Relaxed point defects in MgZn3S4 (P-43m)

Each is one defect in a periodic cell, named by the atoms that it adds and removes. Nearby atoms may have rearranged, and its site needn't be the most stable one. Unless it was free, the lattice is the bulk crystal's, which may come from another functional.

As in place of one S atom (AsMg6S23Zn18, charge +1, atomic moments summing to 1.1 μB), relaxed in r2SCAN:
48
Lattice="-5.4582 -5.4582 5.4582 -5.4582 5.4582 5.4582 -5.4582 0 -10.9164" pbc="T T T"
S -6.876 -1.405 -9.486
S -9.526 -1.421 -6.837
S -6.918 1.376 -6.811
Zn -8.024 -2.69 -5.588
Mg -5.447 0.016 -5.465
Zn -8.22 2.723 -5.443
S -6.84 -1.395 -4.061
S -9.517 1.383 -4.069
As -9.457 -3.947 -3.986
Zn -10.884 2.719 -2.768
Zn -11.074 -2.709 -2.659
Zn -8.189 0.006 -2.73
Zn -2.728 0.001 -2.737
Zn -5.429 2.699 -2.723
S -12.254 1.372 -1.456
S -6.848 -4.027 -1.402
S -14.971 -1.384 -1.393
S -9.522 -1.416 -1.422
S -4.051 -1.391 -1.399
S -6.856 1.398 -1.411
S -9.518 4.066 -1.418
Zn -8.2 -2.709 0.012
Mg -10.885 0.001 -0.009
Mg -5.461 0.002 -0.006
Zn -8.162 2.724 0
S -9.505 -4.065 1.389
S -12.272 -1.434 1.366
S -6.862 -1.387 1.393
S -9.507 1.409 1.385
S -4.074 1.396 1.408
S -6.853 4.068 1.396
Zn -5.467 -2.713 2.712
Zn -8.185 0.011 2.727
Zn -2.757 0.006 2.735
Zn -10.881 2.74 2.716
Zn -5.466 2.73 2.73
Zn -13.456 -0.142 2.832
S -6.877 -4.02 4.049
S -9.524 -1.391 4.051
S -6.855 1.402 4.063
Mg -5.611 5.355 5.344
Zn -8.221 -2.72 5.465
Mg -10.908 -0.002 5.461
Mg -5.473 -0.007 5.465
Zn -8.193 2.723 5.452
S -6.9 -1.383 6.854
S -9.533 1.417 6.853
Zn -8.212 0.024 8.171

As in place of one S atom (AsMg6S23Zn18, charge +3), loosely relaxed in r2SCAN:
48
Lattice="-5.4582 -5.4582 5.4582 -5.4582 5.4582 5.4582 -5.4582 0 -10.9164" pbc="T T T"
S -6.538 -0.925 -9.24
S -7.121 1.451 -6.592
Zn -7.955 -2.411 -5.77
Mg -10.94 -0.017 -5.381
Mg -5.6 0.14 -5.3
Zn -8.36 2.847 -5.291
S -12.272 -1.489 -4.014
S -6.924 -1.431 -4.024
S -9.61 1.441 -3.972
As -10.144 -5.044 -3.337
Zn -13.588 -0.024 -2.781
Zn -2.738 0.075 -2.807
Zn -8.276 -0.004 -2.718
Zn -10.902 2.703 -2.622
Zn -11.128 -2.857 -2.496
S -9.558 -1.474 -1.453
S -4.019 -1.366 -1.46
S -9.645 4.441 -1.505
S -6.789 -4.002 -1.386
S -12.327 1.398 -1.378
S -6.867 1.402 -1.447
Mg -5.465 -0.023 -0.055
Zn -8.211 -2.699 -0.021
Mg -10.86 -0.017 -0.042
Zn -7.887 2.51 0.238
S -6.859 -1.39 1.339
S -4.061 1.387 1.306
S -9.5 -4.016 1.39
S -12.185 -1.475 1.36
S -9.503 1.403 1.374
S -6.803 4.102 1.428
Zn -5.472 -2.701 2.65
Zn -8.155 -0.031 2.7
Zn -10.881 2.742 2.673
Zn -5.353 2.704 2.654
Zn -10.814 -2.735 2.786
Zn -13.138 -0.206 2.873
Zn -2.874 0.195 2.854
S -6.881 -3.975 3.987
S -4.132 -1.37 4.025
S -6.775 1.393 4.016
S -9.484 -1.349 4.08
Mg -5.957 5.001 4.863
Zn -8.454 2.412 5.103
Zn -8.175 -2.697 5.459
Mg -10.866 0.029 5.487
S -9.444 1.44 6.869
S -9.478 -1.393 9.46

As in place of one S atom (AsMg6S23Zn18, charge +2, atomic moments summing to 0.5 μB), relaxed in r2SCAN:
48
Lattice="-5.4582 -5.4582 5.4582 -5.4582 5.4582 5.4582 -5.4582 0 -10.9164" pbc="T T T"
S -6.26 -0.817 -9.154
Zn -8.194 0.202 -8.092
S -6.941 1.449 -6.626
Zn -7.926 -2.426 -5.801
Mg -10.888 -0.001 -5.426
Mg -5.477 -0.009 -5.343
Zn -8.235 2.812 -5.298
S -6.955 -1.443 -4.028
S -9.551 1.419 -4.008
As -10.081 -4.628 -3.621
Zn -2.746 0.013 -2.811
Zn -8.246 0.009 -2.675
Zn -5.445 2.702 -2.685
Zn -11.157 -2.664 -2.599
Zn -10.732 2.728 -2.555
S -14.886 -1.439 -1.465
S -4.086 -1.393 -1.479
S -6.894 -4.069 -1.399
S -9.589 -1.424 -1.419
S -12.308 1.398 -1.446
S -6.855 1.365 -1.388
S -9.452 3.974 -1.118
Zn -8.241 -2.74 -0.034
Mg -10.928 -0.007 0.029
Mg -5.458 -0.031 -0.018
Zn -8.094 2.607 0.146
S -6.891 -1.402 1.332
S -4.021 1.368 1.338
S -9.529 -4.037 1.406
S -12.283 -1.397 1.469
S -9.521 1.338 1.452
S -6.809 4.04 1.458
Zn -5.488 -2.684 2.624
Zn -8.18 -0.073 2.723
Zn -10.965 2.665 2.685
Zn -5.381 2.686 2.67
Zn -13.585 -0.208 2.916
S -6.914 -3.969 3.952
S -4.074 -1.353 3.965
S -6.787 1.363 4.017
S -9.534 -1.387 4.079
Mg -5.696 5.246 4.954
Zn -8.486 2.401 5.052
Zn -8.205 -2.698 5.439
Mg -10.96 -0.016 5.46
S -6.878 -1.38 6.825
S -9.514 1.433 6.817
Zn -8.185 0.026 8.105

As in place of one S atom (AsMg12S47Zn36, charge -1), relaxed in r2SCAN:
96
Lattice="5.4582 10.9164 5.4582 5.4582 5.4582 -10.9164 -5.4582 10.9164 -5.4582" pbc="T T T"
Zn 0.013 13.668 -13.636
S 1.421 14.947 -12.285
Mg 0.015 16.396 -10.962
Zn 2.757 8.202 -10.9
Mg 0.007 10.924 -10.919
Zn 2.74 13.63 -10.914
Zn 2.732 19.121 -10.948
S 4.025 9.561 -9.493
S 1.397 12.322 -9.528
S -1.381 15 -9.549
S 4.069 14.976 -9.516
S 1.4 17.791 -9.533
S 4.058 20.453 -9.522
Zn 2.757 5.475 -8.172
Zn 0.004 8.194 -8.188
Zn 5.475 8.18 -8.205
Zn -2.71 10.933 -8.162
Zn 2.702 10.933 -8.18
Zn 5.461 13.636 -8.189
Zn 0.005 13.662 -8.219
Zn 2.729 16.389 -8.208
Zn 5.457 19.123 -8.198
Zn 2.728 21.843 -8.188
S -1.359 12.346 -6.893
S 4.05 12.327 -6.851
S 1.403 14.993 -6.875
S 6.851 14.979 -6.857
S 4.07 17.777 -6.867
S 1.396 20.442 -6.858
S 6.859 20.435 -6.856
S 4.06 23.233 -6.855
S 4.025 6.89 -6.822
S 1.371 9.541 -6.845
S 6.849 9.565 -6.823
Zn 2.732 2.736 -5.456
Mg 0 5.466 -5.453
Zn 2.7 8.206 -5.457
Zn 8.173 13.633 -5.455
Zn 2.714 13.659 -5.464
Mg 0.014 16.391 -5.473
Mg 5.466 16.385 -5.457
Zn 2.745 19.117 -5.468
Zn -2.715 8.209 -5.447
Mg -0.042 10.936 -5.445
Mg 5.446 10.933 -5.446
Zn -2.743 13.638 -5.449
S 1.394 6.864 -4.064
S 4.045 9.535 -4.057
As -4.096 12.29 -4.101
S 1.386 12.333 -4.061
S 9.482 14.944 -4.054
S -1.362 15.024 -4.071
S 4.061 14.984 -4.065
S 1.418 17.779 -4.082
S 6.864 17.777 -4.056
S 4.067 20.443 -4.066
S -1.367 9.489 -4.038
S 6.837 12.321 -4.043
Zn 2.741 5.474 -2.759
Zn 0.019 2.744 -2.705
Zn -2.727 5.462 -2.729
Zn 0.005 8.171 -2.721
Zn 5.456 8.201 -2.746
Zn -2.747 10.939 -2.748
Zn 2.71 10.931 -2.732
Zn -0.029 13.663 -2.73
Zn 5.452 13.659 -2.716
Zn -2.721 16.357 -2.724
Zn 2.73 16.384 -2.733
Zn 0.007 19.091 -2.747
S 1.425 4.104 -1.436
S -1.385 6.836 -1.388
S 4.068 6.869 -1.41
S 1.403 9.517 -1.392
S -1.364 12.322 -1.367
S 4.052 12.32 -1.391
S 1.397 14.995 -1.403
S 6.853 14.986 -1.393
S -1.393 17.779 -1.397
S 4.064 17.774 -1.401
S 1.408 20.402 -1.437
Mg 0.011 5.422 0.009
Zn 2.73 8.178 0.002
Mg 0.006 10.918 0.003
Mg 5.462 10.927 0.005
Zn 2.72 13.664 -0.004
Mg 0.005 16.39 0.002
S 1.401 6.847 1.399
S 4.061 9.522 1.391
S 1.39 12.331 1.388
S 6.863 12.318 1.403
S 4.063 14.977 1.398
S 1.403 17.783 1.401
Zn 2.71 10.928 2.71
S 4.024 12.322 4.022
Mg 5.403 10.861 5.399

As in place of one S atom (AsMg12S47Zn36, atomic moments summing to 0.5 μB), relaxed in r2SCAN:
96
Lattice="5.4582 10.9164 5.4582 5.4582 5.4582 -10.9164 -5.4582 10.9164 -5.4582" pbc="T T T"
Zn 0.009 13.635 -13.632
S 1.405 14.931 -12.278
Zn 2.706 8.211 -10.919
Mg -0.004 10.92 -10.917
Zn 2.745 13.618 -10.902
Mg 0.008 16.386 -10.939
Zn 2.722 19.105 -10.933
S 4.005 9.561 -9.518
S 1.395 12.312 -9.525
S -1.39 14.987 -9.542
S 4.068 14.972 -9.514
S 1.398 17.777 -9.526
S 4.048 20.441 -9.531
Zn 2.71 5.47 -8.176
Zn 5.345 8.201 -8.176
Zn -2.719 10.929 -8.204
Zn 2.697 10.937 -8.169
Zn 5.462 13.638 -8.184
Zn 0.02 13.666 -8.223
Zn 2.728 16.376 -8.197
Zn 5.442 19.114 -8.201
Zn 2.723 21.829 -8.188
S 6.839 9.519 -6.863
S -1.356 12.322 -6.913
S 4.058 12.317 -6.851
S 1.399 14.984 -6.861
S 6.861 14.981 -6.853
S 4.06 17.772 -6.864
S 1.391 20.434 -6.858
S 6.84 20.442 -6.87
S 4.053 23.227 -6.859
S 4.003 6.863 -6.815
S 1.375 9.528 -6.85
Zn -2.711 13.664 -5.567
Mg -0.021 10.928 -5.45
Mg 5.456 10.922 -5.454
Zn 2.721 13.647 -5.462
Zn 8.186 13.644 -5.454
Mg 10.838 16.327 -5.533
Mg 0.006 16.382 -5.462
Mg 5.455 16.378 -5.461
Zn 2.728 19.102 -5.469
Zn -2.716 8.177 -5.449
Zn 2.693 8.208 -5.439
S 1.391 6.853 -4.063
S -1.361 9.474 -4.053
S 4.056 9.526 -4.06
S 1.392 12.318 -4.06
S 6.856 12.318 -4.057
S -1.399 14.981 -4.076
S 4.059 14.976 -4.067
S 1.401 17.778 -4.059
S 6.851 17.777 -4.065
S 4.056 20.431 -4.07
As -3.976 12.395 -3.981
S 9.519 14.982 -4.041
Zn -0.001 2.754 -2.751
Zn 2.747 5.478 -2.762
Zn 0.015 8.16 -2.714
Zn 5.456 8.189 -2.738
Zn -2.7 10.831 -2.7
Zn 2.721 10.916 -2.73
Zn -0.013 13.645 -2.734
Zn 5.448 13.643 -2.73
Zn -2.727 16.366 -2.728
Zn 2.729 16.37 -2.735
Zn 0.004 19.103 -2.729
Zn 5.452 19.105 -2.732
S 1.4 4.102 -1.452
S -1.393 6.837 -1.393
S 4.065 6.86 -1.401
S 1.403 9.512 -1.391
S -1.384 12.304 -1.384
S 4.052 12.313 -1.398
S 1.387 14.982 -1.409
S 6.845 14.971 -1.401
S -1.395 17.775 -1.395
S 4.056 17.769 -1.405
S 1.416 20.442 -1.394
Mg 0.008 5.442 0.007
Zn 2.732 8.179 0.004
Mg 0.012 10.91 0.01
Mg 5.456 10.919 -0.003
Zn 8.185 13.647 -0.005
Zn 2.717 13.654 -0.015
Mg 0 16.374 0
Mg 5.457 16.378 -0.004
S 1.402 6.85 1.402
S 4.063 9.523 1.403
S 1.396 12.328 1.397
S 6.851 12.318 1.394
S 4.046 14.983 1.383
S 1.394 17.774 1.394
Zn 2.717 10.927 2.717
Zn 2.724 16.377 2.725
S 4.048 12.346 4.048
